Relaxed structures from a DFT study of I in place of one Ni atom 4.4 Å below the Ni-terminated δ-Ni2Si(100) surface; axes b < a < c

They can include metastable forms, forms that only their symmetry keeps from distorting, and reference structures, such as a clean host or a free molecule. Many lattices were held, and may come from another functional. Learned potentials proposed many of the starting structures, and made any amorphous part.

A slab (1 I, 39 Ni and 20 Si atoms), relaxed in rev-vdW-DF2 with the first 24 atoms held:
60
Lattice="7.9554 0 0 -3.4654 6.5672 0 0 0 25.6" pbc="T T F"
Ni 0.833 1.489 5.5
Ni -0.9 4.773 5.5
Ni 3.056 2.662 6.145
Ni 1.323 5.945 6.145
Si 6.811 0.446 6.372
Si 5.078 3.729 6.372
Si 2.833 0.446 6.732
Si 1.101 3.729 6.732
Ni -0.922 2.662 6.958
Ni -2.655 5.945 6.958
Ni 4.811 1.489 7.603
Ni 3.078 4.773 7.603
Ni 1.412 1.794 8.006
Ni -0.321 5.078 8.006
Ni 7.145 0.622 8.652
Ni 5.412 3.905 8.652
Si 3.39 2.838 8.878
Si 1.657 6.122 8.878
Si -0.588 2.838 9.238
Si -2.321 6.122 9.238
Ni 3.167 0.622 9.464
Ni 1.434 3.905 9.464
Ni 5.39 1.794 10.109
Ni 3.657 5.078 10.109
Ni 0.821 1.481 10.522
Ni -0.913 4.768 10.522
Ni 3.053 2.661 11.145
Ni 1.32 5.944 11.145
Si 6.812 0.446 11.397
Si 5.079 3.731 11.397
Si 2.826 0.443 11.749
Si 1.094 3.727 11.748
Ni -0.919 2.664 12.005
Ni -2.656 5.945 12.022
Ni 4.809 1.488 12.593
Ni 3.07 4.769 12.592
Ni 1.376 1.774 13.009
Ni -0.359 5.061 13.009
Ni 7.125 0.627 13.672
Ni 5.404 3.888 13.672
Si 3.378 2.829 13.869
Si 1.643 6.118 13.871
Si -0.63 2.817 14.314
Si -2.375 6.094 14.342
Ni 3.133 0.604 14.398
Ni 1.403 3.89 14.407
Ni 5.319 1.758 15.143
Ni 3.615 5.057 15.062
Ni 0.909 1.519 15.536
Ni -0.836 4.819 15.537
Ni 3.042 2.602 16.114
Ni 1.264 5.967 16.114
Si 6.729 0.402 16.569
Si 4.997 3.689 16.568
Si 2.803 0.43 16.723
Ni -0.932 2.657 16.674
Si 1.109 3.734 16.773
Ni -2.7 5.924 16.844
Ni 3.04 4.753 17.385
I -1.566 6.512 19.174

A slab (1 I, 39 Ni and 20 Si atoms), relaxed in rev-vdW-DF2 with the first 24 atoms held:
60
Lattice="7.9554 0 0 -3.4654 6.5672 0 0 0 25.6" pbc="T T F"
Ni 0.833 1.489 5.5
Ni -0.9 4.773 5.5
Ni 3.056 2.662 6.145
Ni 1.323 5.945 6.145
Si 6.811 0.446 6.372
Si 5.078 3.729 6.372
Si 2.833 0.446 6.732
Si 1.101 3.729 6.732
Ni -0.922 2.662 6.958
Ni -2.655 5.945 6.958
Ni 4.811 1.489 7.603
Ni 3.078 4.773 7.603
Ni 1.412 1.794 8.006
Ni -0.321 5.078 8.006
Ni 7.145 0.622 8.652
Ni 5.412 3.905 8.652
Si 3.39 2.838 8.878
Si 1.657 6.122 8.878
Si -0.588 2.838 9.238
Si -2.321 6.122 9.238
Ni 3.167 0.622 9.464
Ni 1.434 3.905 9.464
Ni 5.39 1.794 10.109
Ni 3.657 5.078 10.109
Ni 0.821 1.478 10.525
Ni -0.915 4.768 10.525
Ni 3.052 2.656 11.145
Ni 1.316 5.946 11.145
Si 6.811 0.444 11.392
Si 5.077 3.73 11.392
Si 1.092 3.726 11.739
Si 2.826 0.443 11.752
Ni -0.919 2.664 12.003
Ni -2.654 5.946 12.025
Ni 4.817 1.493 12.593
Ni 3.066 4.768 12.584
Ni 1.379 1.784 13.018
Ni -0.348 5.058 13.018
Ni 7.142 0.631 13.671
Ni 5.417 3.899 13.672
Si 3.384 2.837 13.855
Si 1.652 6.119 13.856
Si -0.612 2.826 14.301
Si -2.351 6.106 14.343
Ni 3.154 0.615 14.386
Ni 1.405 3.891 14.428
Ni 3.619 5.059 15.032
Ni 5.333 1.764 15.13
Ni 0.933 1.512 15.556
Ni -0.824 4.842 15.556
Ni 3.073 2.642 16.101
Ni 1.316 5.97 16.102
Si 6.812 0.418 16.421
Si 5.056 3.745 16.421
Si 2.846 0.452 16.686
Ni -0.888 2.679 16.658
Si 1.163 3.761 16.794
Ni -2.625 5.961 16.96
Ni 3.127 4.799 17.436
I 4.529 5.529 19.4

A slab (1 I, 39 Ni and 20 Si atoms), relaxed in rev-vdW-DF2 with the first 24 atoms held:
60
Lattice="7.9554 0 0 -3.4654 6.5672 0 0 0 25.6" pbc="T T F"
Ni 0.833 1.489 5.5
Ni -0.9 4.773 5.5
Ni 3.056 2.662 6.145
Ni 1.323 5.945 6.145
Si 6.811 0.446 6.372
Si 5.078 3.729 6.372
Si 2.833 0.446 6.732
Si 1.101 3.729 6.732
Ni -0.922 2.662 6.958
Ni -2.655 5.945 6.958
Ni 4.811 1.489 7.603
Ni 3.078 4.773 7.603
Ni 1.412 1.794 8.006
Ni -0.321 5.078 8.006
Ni 7.145 0.622 8.652
Ni 5.412 3.905 8.652
Si 3.39 2.838 8.878
Si 1.657 6.122 8.878
Si -0.588 2.838 9.238
Si -2.321 6.122 9.238
Ni 3.167 0.622 9.464
Ni 1.434 3.905 9.464
Ni 5.39 1.794 10.109
Ni 3.657 5.078 10.109
Ni 0.823 1.486 10.523
Ni -0.909 4.766 10.523
Ni 3.058 2.658 11.143
Ni 1.322 5.947 11.145
Si 6.815 0.449 11.383
Si 5.083 3.729 11.392
Si 2.833 0.443 11.75
Si 1.096 3.724 11.749
Ni -0.915 2.667 12.02
Ni -2.65 5.946 12.012
Ni 4.811 1.491 12.606
Ni 3.069 4.76 12.578
Ni 1.392 1.77 13.018
Ni -0.347 5.069 13.016
Ni 7.135 0.622 13.642
Ni 5.412 3.894 13.665
Si 3.392 2.836 13.896
Si 1.657 6.114 13.885
Si -0.64 2.805 14.341
Si -2.359 6.103 14.321
Ni 3.152 0.609 14.412
Ni 1.394 3.875 14.423
Ni 3.587 5.039 15.016
Ni 5.376 1.762 15.163
Ni -0.818 4.779 15.55
Ni 0.856 1.529 15.555
Ni 3.028 2.579 16.128
Ni 1.272 5.985 16.124
Si 4.984 3.675 16.579
Si 2.77 0.405 16.692
Si 6.716 0.425 16.712
Ni -2.7 5.913 16.676
Si 1.119 3.751 16.781
Ni -0.942 2.695 16.863
Ni 3.07 4.763 17.354
I 6.744 1.709 19.202

A slab (1 I, 39 Ni and 20 Si atoms), relaxed in rev-vdW-DF2 with the first 24 atoms held:
60
Lattice="7.9554 0 0 -3.4654 6.5672 0 0 0 25.6" pbc="T T F"
Ni 0.833 1.489 5.5
Ni -0.9 4.773 5.5
Ni 3.056 2.662 6.145
Ni 1.323 5.945 6.145
Si 6.811 0.446 6.372
Si 5.078 3.729 6.372
Si 2.833 0.446 6.732
Si 1.101 3.729 6.732
Ni -0.922 2.662 6.958
Ni -2.655 5.945 6.958
Ni 4.811 1.489 7.603
Ni 3.078 4.773 7.603
Ni 1.412 1.794 8.006
Ni -0.321 5.078 8.006
Ni 7.145 0.622 8.652
Ni 5.412 3.905 8.652
Si 3.39 2.838 8.878
Si 1.657 6.122 8.878
Si -0.588 2.838 9.238
Si -2.321 6.122 9.238
Ni 3.167 0.622 9.464
Ni 1.434 3.905 9.464
Ni 5.39 1.794 10.109
Ni 3.657 5.078 10.109
Ni 0.826 1.502 10.524
Ni -0.885 4.764 10.524
Ni 3.06 2.664 11.149
Ni 1.327 5.948 11.155
Si 6.814 0.46 11.39
Si 5.097 3.726 11.357
Si 2.836 0.45 11.751
Si 1.111 3.73 11.751
Ni -2.646 5.953 11.933
Ni -0.898 2.67 12.037
Ni 4.814 1.502 12.585
Ni 3.101 4.779 12.597
Ni 1.395 1.788 13.042
Ni -0.334 5.063 13.047
Ni 5.431 3.896 13.61
Ni 7.142 0.645 13.682
Si 1.667 6.134 13.818
Si 3.412 2.848 13.888
Si -2.339 6.106 14.184
Ni 3.126 0.61 14.436
Si -0.617 2.863 14.373
Ni 1.443 3.897 14.417
Ni 5.289 1.802 15.054
Ni 3.761 5.035 15.108
Ni 0.871 1.377 15.618
Ni -1.09 4.898 15.71
Ni 1.226 5.87 15.992
Ni 2.996 2.662 16.135
Si 6.771 0.388 16.377
Si 2.825 0.465 16.732
Ni -0.984 2.635 16.713
Si 1.023 3.674 16.719
Si 4.954 3.699 16.735
Ni 4.821 1.347 17.45
Ni 2.972 4.853 17.435
I 2.215 6.37 19.333

A slab (1 I, 39 Ni and 20 Si atoms), relaxed in rev-vdW-DF2 with the first 24 atoms held:
60
Lattice="7.9554 0 0 -3.4654 6.5672 0 0 0 25.6" pbc="T T F"
Ni 0.833 1.489 5.5
Ni -0.9 4.773 5.5
Ni 3.056 2.662 6.145
Ni 1.323 5.945 6.145
Si 6.811 0.446 6.372
Si 5.078 3.729 6.372
Si 2.833 0.446 6.732
Si 1.101 3.729 6.732
Ni -0.922 2.662 6.958
Ni -2.655 5.945 6.958
Ni 4.811 1.489 7.603
Ni 3.078 4.773 7.603
Ni 1.412 1.794 8.006
Ni -0.321 5.078 8.006
Ni 7.145 0.622 8.652
Ni 5.412 3.905 8.652
Si 3.39 2.838 8.878
Si 1.657 6.122 8.878
Si -0.588 2.838 9.238
Si -2.321 6.122 9.238
Ni 3.167 0.622 9.464
Ni 1.434 3.905 9.464
Ni 5.39 1.794 10.109
Ni 3.657 5.078 10.109
Ni 0.835 1.506 10.525
Ni -0.894 4.759 10.524
Ni 1.328 5.947 11.148
Ni 3.06 2.664 11.154
Si 6.819 0.463 11.359
Si 5.092 3.724 11.391
Si 2.838 0.446 11.752
Si 1.106 3.735 11.751
Ni -2.644 5.948 11.934
Ni -0.903 2.676 12.037
Ni 4.82 1.484 12.584
Ni 3.095 4.788 12.595
Ni 1.385 1.788 13.046
Ni -0.342 5.064 13.04
Ni 7.143 0.641 13.615
Ni 5.423 3.888 13.685
Si 3.396 2.837 13.814
Si 1.673 6.132 13.884
Si -2.351 6.111 14.187
Ni 3.128 0.591 14.432
Si -0.591 2.799 14.374
Ni 1.426 3.914 14.414
Ni 5.331 1.706 15.052
Ni 3.672 5.183 15.107
Ni -0.973 4.864 15.618
Ni 0.826 1.261 15.707
Ni 2.935 2.623 15.99
Ni 1.289 5.895 16.131
Si 5.006 3.73 16.382
Si 2.846 0.426 16.729
Si 6.716 0.357 16.733
Ni -0.982 2.623 16.71
Si 1.008 3.697 16.716
Ni 4.698 1.572 17.449
Ni 3.081 4.638 17.435
I 3.888 3.142 19.33

A slab (1 I, 39 Ni and 20 Si atoms), relaxed in rev-vdW-DF2 with the first 24 atoms held:
60
Lattice="7.9554 0 0 -3.4654 6.5672 0 0 0 25.6" pbc="T T F"
Ni 0.833 1.489 5.5
Ni -0.9 4.773 5.5
Ni 3.056 2.662 6.145
Ni 1.323 5.945 6.145
Si 6.811 0.446 6.372
Si 5.078 3.729 6.372
Si 2.833 0.446 6.732
Si 1.101 3.729 6.732
Ni -0.922 2.662 6.958
Ni -2.655 5.945 6.958
Ni 4.811 1.489 7.603
Ni 3.078 4.773 7.603
Ni 1.412 1.794 8.006
Ni -0.321 5.078 8.006
Ni 7.145 0.622 8.652
Ni 5.412 3.905 8.652
Si 3.39 2.838 8.878
Si 1.657 6.122 8.878
Si -0.588 2.838 9.238
Si -2.321 6.122 9.238
Ni 3.167 0.622 9.464
Ni 1.434 3.905 9.464
Ni 5.39 1.794 10.109
Ni 3.657 5.078 10.109
Ni 0.904 1.526 10.489
Ni -0.901 4.772 10.53
Si 6.857 0.47 11.202
Ni 3.091 2.68 11.182
Ni 1.344 5.956 11.17
Si 5.1 3.74 11.548
Si 2.862 0.434 11.746
Si 1.108 3.759 11.746
Ni -0.903 2.673 11.915
Ni -2.634 5.954 11.915
Ni 4.83 1.512 12.634
Ni 3.108 4.776 12.634
Ni 1.357 1.765 12.988
Ni -0.391 5.04 13.066
Ni 7.155 0.627 13.381
Si 3.24 2.759 13.681
Si 1.64 6.113 13.908
Si -0.507 2.794 14.166
Si -2.311 6.214 14.165
Ni 3.196 0.646 14.522
Ni 1.471 3.916 14.522
Ni 5.778 1.408 15.166
Ni 3.555 5.616 15.167
Ni -0.721 4.869 15.548
I 5.069 3.725 15.617
Ni 0.621 1.377 15.687
Ni 2.846 2.553 16.158
Ni 1.308 5.938 16.279
Si 2.767 0.39 16.883
Si 1.016 3.707 16.883
Si 6.754 0.416 17.124
Ni -1.05 2.768 17.156
Ni -2.64 5.78 17.156
Ni 4.697 1.541 17.537
Ni 3.056 4.651 17.538
Si 4.993 3.685 18.336

A slab (1 I, 39 Ni and 20 Si atoms), relaxed in rev-vdW-DF2 with the first 24 atoms held:
60
Lattice="7.9554 0 0 -3.4654 6.5672 0 0 0 25.6" pbc="T T F"
Ni 0.833 1.489 5.5
Ni -0.9 4.773 5.5
Ni 3.056 2.662 6.145
Ni 1.323 5.945 6.145
Si 6.811 0.446 6.372
Si 5.078 3.729 6.372
Si 2.833 0.446 6.732
Si 1.101 3.729 6.732
Ni -0.922 2.662 6.958
Ni -2.655 5.945 6.958
Ni 4.811 1.489 7.603
Ni 3.078 4.773 7.603
Ni 1.412 1.794 8.006
Ni -0.321 5.078 8.006
Ni 7.145 0.622 8.652
Ni 5.412 3.905 8.652
Si 3.39 2.838 8.878
Si 1.657 6.122 8.878
Si -0.588 2.838 9.238
Si -2.321 6.122 9.238
Ni 3.167 0.622 9.464
Ni 1.434 3.905 9.464
Ni 5.39 1.794 10.109
Ni 3.657 5.078 10.109
Ni 0.854 1.5 10.539
Ni -0.849 4.799 10.519
Ni 1.362 5.967 11.093
Ni 3.09 2.681 11.208
Si 5.115 3.748 11.174
Si 6.834 0.459 11.429
Si 2.828 0.473 11.759
Si 1.118 3.712 11.758
Ni -0.924 2.679 11.977
Ni -2.642 5.936 11.975
Ni 4.815 1.445 12.628
Ni 3.043 4.805 12.628
Ni -0.084 5.205 12.977
Ni 1.346 1.761 13.085
Ni 7.214 0.663 13.704
Si 3.277 2.78 13.832
I -2.139 4.129 13.911
Si 1.792 6.195 14.04
Ni 3.221 0.623 14.523
Ni 1.464 3.953 14.523
Si 1.041 0.201 15.106
Ni 5.422 1.858 15.135
Si -0.121 2.398 15.104
Ni 3.722 5.08 15.137
Ni -0.596 4.935 15.683
Ni 3.029 2.652 16.138
Ni 1.528 6.058 16.259
Si 2.946 0.372 16.94
Si 1.1 3.87 16.941
Ni 0.98 1.571 17.078
Ni -1.045 2.863 17.109
Si 4.834 3.605 17.057
Ni -2.561 5.738 17.109
Si 6.912 0.503 17.481
Ni 4.833 1.454 17.596
Ni 3.058 4.817 17.597

A slab (1 I, 39 Ni and 20 Si atoms), relaxed in rev-vdW-DF2 with the first 24 atoms held:
60
Lattice="7.9554 0 0 -3.4654 6.5672 0 0 0 25.6" pbc="T T F"
Ni 0.833 1.489 5.5
Ni -0.9 4.773 5.5
Ni 3.056 2.662 6.145
Ni 1.323 5.945 6.145
Si 6.811 0.446 6.372
Si 5.078 3.729 6.372
Si 2.833 0.446 6.732
Si 1.101 3.729 6.732
Ni -0.922 2.662 6.958
Ni -2.655 5.945 6.958
Ni 4.811 1.489 7.603
Ni 3.078 4.773 7.603
Ni 1.412 1.794 8.006
Ni -0.321 5.078 8.006
Ni 7.145 0.622 8.652
Ni 5.412 3.905 8.652
Si 3.39 2.838 8.878
Si 1.657 6.122 8.878
Si -0.588 2.838 9.238
Si -2.321 6.122 9.238
Ni 3.167 0.622 9.464
Ni 1.434 3.905 9.464
Ni 5.39 1.794 10.109
Ni 3.657 5.078 10.109
Ni -0.96 4.741 10.536
Ni 0.758 1.449 10.589
Ni 3.116 2.693 11.123
Ni 1.266 5.915 11.111
Si 6.711 0.392 11.482
Si 5.068 3.723 11.531
Si 2.752 0.543 11.653
Si 1.136 3.606 11.652
Ni -0.937 2.602 12.122
Ni -2.711 5.966 12.122
Ni 4.71 1.392 12.768
Ni 2.941 4.742 12.768
Ni 1.473 1.826 13.16
I -0.438 5.015 13.422
Ni 7.176 0.637 13.725
Ni 5.354 3.873 13.853
Si 3.324 2.802 14.177
Si 1.896 6.246 14.511
Ni 3.101 0.557 14.848
Si -0.713 2.604 14.795
Ni 1.345 3.884 14.849
Si -2.583 6.147 14.793
Ni 5.211 1.831 15.325
Ni 3.587 4.907 15.326
Ni 0.963 1.554 15.859
Ni -1.021 4.707 15.994
Ni 3.035 2.648 16.446
Ni 1.199 5.876 16.607
Ni -0.977 2.488 17.12
Ni -2.826 5.993 17.119
Si 2.726 0.447 17.177
Si 1.044 3.635 17.179
Si 5.016 3.693 17.216
Si 6.561 0.31 17.579
Ni 4.684 1.497 17.799
Ni 3.016 4.658 17.801

A slab (1 I, 39 Ni and 20 Si atoms), relaxed in rev-vdW-DF2 with the first 24 atoms held:
60
Lattice="7.9554 0 0 -3.4654 6.5672 0 0 0 25.6" pbc="T T F"
Ni 0.833 1.489 5.5
Ni -0.9 4.773 5.5
Ni 3.056 2.662 6.145
Ni 1.323 5.945 6.145
Si 6.811 0.446 6.372
Si 5.078 3.729 6.372
Si 2.833 0.446 6.732
Si 1.101 3.729 6.732
Ni -0.922 2.662 6.958
Ni -2.655 5.945 6.958
Ni 4.811 1.489 7.603
Ni 3.078 4.773 7.603
Ni 1.412 1.794 8.006
Ni -0.321 5.078 8.006
Ni 7.145 0.622 8.652
Ni 5.412 3.905 8.652
Si 3.39 2.838 8.878
Si 1.657 6.122 8.878
Si -0.588 2.838 9.238
Si -2.321 6.122 9.238
Ni 3.167 0.622 9.464
Ni 1.434 3.905 9.464
Ni 5.39 1.794 10.109
Ni 3.657 5.078 10.109
Ni 0.787 1.465 10.563
Ni -0.9 4.772 10.613
Ni 3.038 2.653 11.078
Ni 1.297 5.932 11.147
Si 6.78 0.429 11.45
Si 5.08 3.73 11.402
Si 2.759 0.455 11.686
Si 1.066 3.663 11.686
Ni -0.912 2.616 12.065
Ni -2.687 5.98 12.065
Ni 4.683 1.638 12.641
Ni 3.129 4.584 12.641
Ni 1.52 1.852 13.149
Ni 5.558 3.983 13.598
Ni 7.118 0.608 13.842
I 1.3 5.934 13.867
Si 3.491 2.892 14.219
Si -0.513 2.881 14.33
Si -2.243 6.159 14.33
Ni 3.07 0.762 14.946
Ni 1.494 3.747 14.946
Ni 5.446 2.205 15.313
Ni 4.028 4.894 15.314
Ni 0.851 1.499 15.728
Ni -1.078 4.679 15.81
Si 6.694 0.385 16.19
Ni 1.084 5.82 16.44
Ni 3.127 2.7 16.56
Si 2.798 0.514 17.243
Si 1.137 3.664 17.244
Si 5.087 3.735 17.194
Ni -0.829 2.531 17.255
Ni -2.711 6.098 17.256
Ni 4.996 1.321 17.613
Ni 3.044 5.022 17.614
Si 7.057 0.577 18.561
